Relaxed point defects in HfZr4N6 (Cmcm)

Each is one defect in a periodic cell, named by the atoms that it adds and removes. Nearby atoms may have rearranged, and its site needn't be the most stable one. Unless it was free, the lattice is the bulk crystal's, which may come from another functional.

Br in place of one N atom (BrHf10N59Zr40), relaxed in r2SCAN:
110
Lattice="-7.8351 -5.3143 0 0 -10.6286 0 0 -21.2571 16.1089" pbc="T T T"
Zr -6.273 -14.518 0.671
Zr -4.708 -9.197 0.732
Zr -1.557 -9.204 0.671
Zr -3.123 -3.882 0.733
Zr -7.833 -9.19 0.773
N -1.573 -13.06 1.316
N -7.833 -13.04 1.293
N -4.667 -13.041 1.318
N -6.257 -7.745 1.316
N -3.163 -7.726 1.317
Zr -7.833 -16.812 1.777
Zr -6.268 -11.803 2.208
Zr -3.093 -11.773 2.243
Zr -4.737 -6.458 2.244
Zr -1.562 -6.49 2.208
N -3.159 -15.556 2.683
N -6.249 -15.453 2.677
N -7.833 -10.239 2.675
N -4.671 -10.242 2.682
N -1.581 -10.138 2.677
Hf -6.063 -19.966 4.027
N -4.71 -18.256 4.028
Br -7.833 -18.034 4.029
Hf -1.766 -14.652 4.028
Hf -7.83 -14.497 4.028
Hf -4.786 -14.449 4.028
N -6.291 -12.884 4.028
N -3.12 -12.94 4.028
Hf -3.041 -9.135 4.028
N -1.54 -7.569 4.028
N -7.833 -20.867 5.381
N -4.671 -20.871 5.374
N -3.159 -15.556 5.373
N -6.249 -15.453 5.379
N -1.581 -10.138 5.379
Zr -6.268 -22.432 5.848
Zr -4.737 -17.086 5.812
Zr -1.562 -17.118 5.848
Zr -3.093 -11.773 5.813
Zr -7.832 -16.811 6.279
N -6.257 -18.373 6.741
N -3.163 -18.354 6.739
N -1.573 -13.059 6.741
N -4.667 -13.04 6.739
N -7.833 -23.668 6.763
Zr -7.833 -19.818 7.283
Zr -4.708 -19.825 7.323
Zr -3.123 -14.51 7.323
Zr -1.557 -19.831 7.385
Zr -6.274 -14.517 7.385
N -6.26 -21.254 8.065
N -3.14 -21.239 8.1
N -4.691 -15.925 8.1
N -1.57 -15.94 8.065
N -7.833 -26.471 8.262
Zr -4.699 -22.677 8.839
Zr -1.546 -22.662 8.828
Zr -3.132 -17.363 8.839
Zr -6.284 -17.348 8.828
Zr -7.833 -22.67 8.856
N -3.141 -24.159 9.417
N -7.833 -18.843 9.447
N -4.69 -18.845 9.416
N -6.246 -24.081 9.502
N -1.585 -18.767 9.502
Zr -7.833 -25.487 10.245
Zr -4.709 -25.455 10.312
Zr -6.26 -20.132 10.315
Zr -3.122 -20.141 10.312
Zr -1.57 -14.817 10.314
N -6.236 -27.022 10.794
N -7.833 -21.669 10.759
N -4.691 -21.682 10.758
N -1.595 -21.708 10.793
N -3.139 -16.368 10.758
N -6.262 -29.637 12.083
Hf -4.713 -28.081 12.083
N -7.834 -24.3 12.083
N -4.686 -24.325 12.083
N -1.57 -24.323 12.083
Hf -6.277 -22.838 12.082
Hf -3.12 -22.768 12.082
Hf 0 -22.766 12.082
N -3.146 -19.01 12.083
Hf -1.557 -17.523 12.082
N -7.833 -32.297 13.406
N -6.237 -27.023 13.372
N -3.14 -26.996 13.407
N -4.691 -21.682 13.407
N -1.594 -21.709 13.372
Zr -6.26 -30.761 13.85
Zr -3.121 -30.77 13.853
Zr -7.833 -25.488 13.921
Zr -4.709 -25.456 13.853
Zr -1.571 -25.446 13.85
N -7.833 -29.472 14.718
N -4.69 -29.474 14.748
N -1.585 -29.397 14.664
N -3.141 -24.16 14.748
N -6.246 -24.082 14.664
Zr -7.833 -33.299 15.309
Zr -4.699 -33.306 15.325
Zr -6.285 -27.977 15.337
Zr -3.132 -27.992 15.326
Zr -1.546 -22.662 15.338
N -7.833 -26.471 15.904
N -6.26 -31.884 16.101
N -3.14 -31.868 16.066
N -4.691 -26.554 16.066
N -1.57 -26.569 16.1
